Relaxed point defects in BaSr3O4 (Pm-3m)

Each is one defect in a periodic cell, named by the atoms that it adds and removes. Nearby atoms may have rearranged, and its site needn't be the most stable one. Unless it was free, the lattice is the bulk crystal's, which may come from another functional.

Cs in place of one Sr atom (Ba8CsO32Sr23, atomic moments summing to 0.9 μB), relaxed in r2SCAN:
64
Lattice="10.5434 0 0 0 10.5434 0 0 0 10.5434" pbc="T T T"
Ba 10.539 0.021 0.011
Ba 10.541 5.243 0.011
Cs 0 2.636 2.634
O 2.85 2.636 2.626
Sr 5.27 2.634 2.629
O 7.691 2.635 2.628
Sr 2.671 5.274 2.63
O 5.265 5.324 2.631
Sr 7.871 5.276 2.627
O 10.534 5.52 2.632
Sr 0 7.908 2.63
O 2.665 7.907 2.629
Sr 5.271 7.906 2.629
O 7.874 7.907 2.631
O 10.536 10.296 2.627
Sr 2.67 10.539 2.633
O 5.267 10.489 2.63
Sr 7.87 10.538 2.631
Ba -0.001 0.025 5.25
Ba 0 5.248 5.25
O 2.628 0.001 5.255
Ba 5.271 0.003 5.267
O 7.913 0.001 5.257
Sr 2.663 2.632 5.274
O 5.268 2.637 5.313
Sr 7.872 2.631 5.275
O 2.63 5.266 5.254
Ba 5.272 5.271 5.267
O 7.913 5.265 5.255
Sr 2.637 7.903 5.269
O 5.27 7.909 5.279
Sr 7.903 7.902 5.27
O 10.542 7.907 5.316
O -0.001 2.638 5.5
Sr 2.631 -0.001 7.905
Sr 7.911 0 7.904
O 2.673 2.635 7.9
Sr 5.271 2.633 7.9
O 7.871 2.636 7.903
Sr 10.542 2.636 7.901
Sr 2.631 5.271 7.901
O 5.27 5.286 7.902
Sr 7.912 5.272 7.899
O 10.541 5.322 7.903
O 2.643 7.907 7.9
Sr 5.267 7.905 7.901
O 7.893 7.908 7.902
Sr 10.54 7.908 7.901
O 5.271 10.524 7.902
O 10.542 10.494 7.9
O 0.005 2.631 10.304
O 2.625 0.004 10.541
Ba 5.267 0.001 10.538
O 7.909 0.004 10.541
Sr 2.668 2.639 10.534
O 5.275 2.634 10.482
Sr 7.874 2.638 10.537
O 2.626 5.272 10.539
Ba 5.269 5.268 10.538
O 7.912 5.271 10.538
O 0.002 7.904 10.487
Sr 2.64 7.911 10.536
O 5.274 7.906 10.52
Sr 7.905 7.91 10.537

C in place of one O atom (Ba8CO31Sr24, charge -2), relaxed in r2SCAN:
64
Lattice="10.5434 0 0 0 10.5434 0 0 0 10.5434" pbc="T T T"
Ba 0.032 0.032 0.031
Ba 5.241 0.032 0.027
Ba 0.03 5.247 0.032
Ba 5.241 5.247 0.029
Sr 7.905 7.907 0.002
Sr 2.635 0.002 2.643
C 2.63 2.644 2.626
Sr 5.273 2.638 2.637
O 7.905 2.642 2.628
Sr 10.54 2.631 2.638
Sr 2.64 5.28 2.638
Sr 7.904 5.29 2.638
O 5.359 5.372 2.638
O 10.435 5.376 2.639
O 2.63 7.913 2.629
Sr 5.28 7.91 2.634
O 7.901 7.915 2.639
Sr 10.529 7.909 2.634
O 5.353 10.453 2.637
Sr 7.898 10.536 2.632
O 10.432 10.453 2.639
Ba 0.028 0.026 5.248
Ba 5.246 0.028 5.25
Ba 0.026 5.247 5.244
Ba 5.245 5.247 5.246
Sr 2.638 2.628 5.271
Sr 7.903 2.637 5.277
O 7.905 5.295 5.293
Sr 2.634 7.913 5.281
O 5.293 7.908 5.293
Sr 7.908 7.905 5.279
O 10.52 7.911 5.291
O 7.909 10.523 5.289
O 5.364 2.639 5.366
O 10.441 2.637 5.361
O 2.635 5.377 5.354
O 2.635 10.456 5.355
Sr 7.906 0.002 7.91
O 2.632 2.637 7.9
Sr 5.278 2.637 7.909
O 7.904 2.639 7.898
Sr 10.53 2.637 7.907
Sr 2.632 5.283 7.902
O 5.29 5.295 7.906
Sr 7.91 5.278 7.912
O 10.521 5.292 7.907
Sr 0 7.905 7.907
O 2.636 7.909 7.899
Sr 5.273 7.912 7.91
O 7.908 7.911 7.91
Sr 2.635 10.533 7.904
O 5.291 10.526 7.908
O 10.52 10.523 7.909
O 5.368 2.639 10.445
O 10.44 2.638 10.437
O 2.635 5.373 10.429
O 2.635 10.445 10.433
Sr 2.629 2.645 10.536
Sr 7.905 2.636 10.523
O 7.906 5.294 10.519
Sr 2.633 7.911 10.527
O 5.292 7.91 10.52
O 10.517 7.913 10.517
O 7.909 10.52 10.517

C in place of one O atom (Ba8CO31Sr24, atomic moments summing to 1 μB), relaxed in r2SCAN:
64
Lattice="10.5434 0 0 0 10.5434 0 0 0 10.5434" pbc="T T T"
Ba 0.005 0.007 0.007
Ba 5.259 0.013 0.013
Ba 0.005 5.268 0.004
Ba 5.265 5.267 0.005
O 10.533 0 2.638
C 2.629 2.642 2.627
Sr 5.362 2.632 2.63
O 7.901 2.641 2.629
Sr 10.442 2.639 2.648
O 5.268 5.277 2.637
Sr 7.909 5.302 2.636
O 10.495 5.316 2.631
Sr 2.634 5.373 2.649
O 2.631 7.913 2.628
Sr 5.294 7.91 2.642
O 7.903 7.913 2.63
Sr 10.515 7.907 2.635
Sr 2.642 10.452 2.632
O 5.305 10.506 2.644
Sr 7.906 10.523 2.641
Ba 0.003 0.007 5.272
O 2.636 0.006 5.261
Ba 5.268 0.005 5.275
O 5.269 2.637 5.265
Sr 7.907 2.629 5.294
O 10.479 2.634 5.318
Ba 0.011 5.262 5.263
O 2.639 5.339 5.315
Ba 5.266 5.27 5.271
O 7.907 5.279 5.271
Sr 2.641 7.907 5.294
O 5.276 7.911 5.272
Sr 7.914 7.9 5.277
O 10.536 7.909 5.272
O 7.905 10.539 5.27
Sr 2.63 2.64 5.377
O 2.631 2.639 7.899
Sr 5.295 2.639 7.908
O 7.903 2.64 7.901
Sr 10.514 2.636 7.909
Sr 2.637 5.3 7.909
O 5.273 5.28 7.908
Sr 7.91 5.286 7.908
O 10.534 5.281 7.906
O 2.632 7.91 7.899
Sr 5.279 7.911 7.915
O 7.904 7.911 7.902
Sr 10.53 7.906 7.907
Sr 2.634 10.517 7.909
O 5.274 10.541 7.91
Sr 7.906 10.537 7.915
O 10.535 10.542 7.909
Sr 2.642 2.632 10.425
O 5.322 2.641 10.48
Sr 7.906 2.642 10.514
O 10.533 2.638 10.533
O 2.634 5.284 10.53
O 7.906 5.282 10.535
Sr 2.631 7.912 10.513
O 5.274 7.911 10.537
Sr 7.902 7.914 10.53
O 10.533 7.909 10.536
O 2.631 10.495 10.475
O 7.905 10.541 10.534

C in place of one O atom (Ba8CO31Sr24, charge +2), relaxed in r2SCAN:
64
Lattice="10.5434 0 0 0 10.5434 0 0 0 10.5434" pbc="T T T"
O 7.907 0.011 0.015
Ba 0.006 0.054 0.052
Ba 5.263 0.054 0.054
O 2.637 1.356 1.352
C 2.637 2.278 2.27
Sr 5.387 2.606 2.613
O 7.909 2.603 2.594
Sr 10.43 2.607 2.614
O 0.012 5.167 2.61
O 5.26 5.167 2.61
Sr 2.635 5.31 2.631
Sr 7.907 5.275 2.627
O 2.637 7.804 2.572
Sr 5.307 7.857 2.635
O 7.908 7.863 2.614
Sr 10.509 7.857 2.635
O 5.285 10.421 2.653
O 10.531 10.421 2.652
Sr 7.906 10.478 2.651
Sr 2.635 10.214 3.015
O 0.011 2.609 5.167
O 5.258 2.609 5.167
O 2.636 5.212 5.213
O 7.907 5.247 5.246
O 0.037 7.891 5.238
O 5.235 7.891 5.238
Sr 2.635 2.627 5.303
Sr 7.906 2.627 5.268
Ba 5.293 5.249 5.252
Ba 10.522 5.25 5.252
Sr 2.636 7.795 5.325
Sr 7.907 7.877 5.279
Ba 5.326 10.526 5.295
O 7.908 10.507 5.302
Ba 10.49 10.527 5.294
O 2.635 10.434 5.403
Sr 2.636 10.507 7.731
O 2.637 2.578 7.795
Sr 2.636 5.326 7.798
Sr 5.307 2.637 7.863
O 7.908 2.613 7.854
Sr 10.508 2.636 7.863
O 0.035 5.246 7.892
O 5.238 5.247 7.892
Sr 7.908 5.275 7.878
O 2.635 7.913 7.91
Sr 5.277 7.92 7.919
O 7.906 7.902 7.903
Sr 10.534 7.919 7.92
Sr 7.907 10.522 7.921
O 0.055 10.522 7.966
O 5.217 10.523 7.967
Sr 2.635 3.012 10.205
O 5.285 2.653 10.418
O 10.532 2.654 10.418
O 2.635 5.402 10.434
Sr 7.907 2.647 10.47
Ba 5.323 5.293 10.529
O 7.907 5.299 10.507
Ba 10.49 5.294 10.529
Sr 2.636 7.729 10.505
Sr 7.908 7.916 10.526
O 0.055 7.968 10.516
O 5.218 7.967 10.516

C in place of one O atom (Ba8CO31Sr24, charge +4), relaxed in r2SCAN:
64
Lattice="10.5434 0 0 0 10.5434 0 0 0 10.5434" pbc="T T T"
Ba 10.526 5.108 0.035
Ba 5.315 5.267 0.028
Sr 2.629 7.66 0.006
Sr 7.798 7.76 0.007
O 7.738 10.541 0
Ba 5.181 10.494 0.056
Ba 10.126 10.108 0.437
O 2.655 2.598 2.524
O 7.986 2.605 2.567
O 0.047 5.211 2.627
Sr 7.917 5.241 2.649
O 5.285 5.253 2.635
O 7.981 7.949 2.596
O 2.638 7.958 2.587
O 5.24 0.001 2.651
Sr 5.285 2.632 2.664
Sr 2.67 5.252 2.675
Sr 5.261 7.881 2.659
O 0.068 0.009 2.83
Sr 0.04 2.581 2.806
Sr 0.034 7.774 2.77
Sr 7.797 10.541 2.782
Sr 2.628 10.542 2.884
O 0.046 2.608 5.224
O 5.305 2.618 5.233
Ba 0.003 5.303 5.243
O 2.629 0.024 5.293
O 7.934 0.014 5.331
Sr 2.703 2.686 5.271
Sr 7.877 2.651 5.252
O 2.645 5.286 5.256
Ba 5.302 5.28 5.268
O 7.938 5.262 5.281
O 0.051 7.919 5.327
Sr 2.67 7.867 5.294
O 5.285 7.912 5.284
Sr 7.914 7.893 5.306
Ba 5.316 10.521 5.282
Ba 10.525 10.511 5.443
Sr 10.488 2.904 7.637
Sr 2.865 0.016 7.714
O 2.723 2.726 7.821
Sr 5.314 2.69 7.853
O 7.978 2.654 7.889
O 0.044 5.315 7.938
Sr 2.706 5.278 7.856
O 5.307 5.307 7.93
Sr 7.88 5.293 7.892
Sr 5.285 7.877 7.908
O 2.653 8.018 7.947
O 7.987 7.978 7.939
O 5.309 0.038 7.964
Sr 7.753 0.021 7.95
Sr 0.038 7.735 7.961
O 0.431 0.5 8.472
C 1.115 1.127 9.418
O 0.431 2.073 10.044
O 5.312 2.584 10.497
Sr 7.755 2.592 10.525
Sr 2.866 2.829 10.527
O 7.933 5.21 10.529
O 2.631 5.252 10.519
O 0.069 7.719 10.53
O 5.243 7.898 10.534

C in place of one O atom (Ba8CO31Sr24, charge +1, atomic moments summing to 0.6 μB), loosely relaxed in r2SCAN:
64
Lattice="10.5434 0 0 0 10.5434 0 0 0 10.5434" pbc="T T T"
O 7.907 0.019 0.02
Ba 0.09 0.073 0.075
Ba 5.184 0.072 0.074
O 2.616 1.308 1.305
C 2.637 2.328 2.32
Sr 5.319 2.586 2.589
O 7.908 2.594 2.591
Sr 10.499 2.584 2.587
O 5.28 5.203 2.616
Sr 7.908 5.24 2.625
O 10.537 5.203 2.614
Sr 2.636 5.255 2.62
O 2.637 7.802 2.575
Sr 5.307 7.85 2.629
O 7.908 7.846 2.621
Sr 10.509 7.85 2.63
Sr 7.907 10.485 2.635
O 5.332 10.391 2.659
O 10.479 10.389 2.66
Sr 2.636 10.261 2.984
O 5.28 2.612 5.196
Sr 7.91 2.624 5.238
O 10.54 2.611 5.196
O 2.635 5.22 5.216
Ba 5.294 5.245 5.248
Ba 10.519 5.244 5.247
Sr 2.638 2.62 5.254
O 7.907 5.259 5.257
Sr 2.636 7.804 5.314
O 0.032 7.888 5.254
O 5.241 7.888 5.253
Sr 7.908 7.882 5.276
Ba 5.318 10.531 5.288
O 7.907 10.503 5.326
Ba 10.496 10.531 5.288
O 2.635 10.428 5.408
Sr 2.636 10.524 7.727
O 2.635 2.58 7.798
Sr 5.306 2.629 7.85
O 7.905 2.621 7.841
Sr 2.637 5.314 7.802
Sr 10.506 2.63 7.85
O 0.032 5.261 7.89
O 5.244 5.26 7.891
Sr 7.909 5.275 7.884
O 2.636 7.922 7.921
Sr 5.279 7.916 7.917
O 7.907 7.907 7.906
Sr 10.536 7.916 7.917
Sr 7.908 10.535 7.945
O 0.053 10.519 7.973
O 5.221 10.519 7.973
Sr 2.637 2.984 10.256
O 5.334 2.656 10.384
O 10.479 2.658 10.382
O 2.635 5.41 10.423
Sr 7.908 2.634 10.484
Ba 5.316 5.284 10.536
O 7.907 5.324 10.502
Ba 10.498 5.284 10.535
Sr 2.635 7.728 10.523
Sr 7.907 7.942 10.536
O 0.05 7.972 10.513
O 5.223 7.971 10.512

C in place of one O atom (Ba8CO31Sr24, charge +3, atomic moments summing to 0.5 μB), loosely relaxed in r2SCAN:
64
Lattice="10.5434 0 0 0 10.5434 0 0 0 10.5434" pbc="T T T"
Ba 10.524 5.073 0.039
Ba 5.303 5.236 0.022
Sr 2.622 7.668 0.004
Sr 7.806 7.762 0.014
O 7.71 10.538 0
Ba 5.177 10.488 0.062
Ba 10.155 10.104 0.446
O 2.662 2.609 2.522
Sr 5.284 2.631 2.64
O 7.989 2.603 2.56
O 0.05 5.215 2.638
O 5.295 5.27 2.635
O 7.976 7.94 2.605
O 2.638 7.956 2.588
O 5.251 0.005 2.667
Sr 2.671 5.243 2.658
Sr 7.918 5.234 2.651
Sr 5.261 7.882 2.661
Sr 0.045 2.558 2.783
Sr 0.034 7.769 2.775
Sr 7.806 10.533 2.783
O 0.071 0.006 2.883
Sr 2.621 -0.001 2.875
O 0.062 2.607 5.224
O 5.342 2.628 5.191
Sr 2.723 2.695 5.245
O 2.655 5.321 5.218
O 2.624 0.044 5.304
O 7.927 0.016 5.324
Sr 7.902 2.648 5.253
Ba 0.012 5.288 5.263
Ba 5.305 5.278 5.273
O 7.94 5.277 5.261
O 0.052 7.912 5.322
Sr 2.672 7.885 5.304
O 5.296 7.916 5.266
Sr 7.918 7.892 5.312
Ba 5.302 10.53 5.313
Ba 10.522 10.51 5.479
O 2.819 2.817 7.728
Sr 0.01 2.853 7.688
Sr 2.795 0.084 7.777
Sr 5.332 2.697 7.846
Sr 2.723 5.302 7.847
O 7.984 2.673 7.87
O 0.059 5.314 7.942
O 5.341 5.345 7.923
Sr 7.902 5.292 7.895
Sr 5.285 7.902 7.912
O 2.661 8.02 7.936
O 7.989 7.984 7.941
Sr 7.803 0.032 7.976
O 5.303 0.058 7.973
Sr 0.046 7.76 7.984
O 0.277 0.421 8.484
C 1.042 1.117 9.426
O 0.279 2.06 10.119
O 5.306 2.575 10.475
Sr 7.805 2.567 10.513
Sr 2.795 2.767 10.461
O 2.626 5.24 10.494
O 7.928 5.217 10.521
O 0.072 7.669 10.531
O 5.253 7.882 10.53
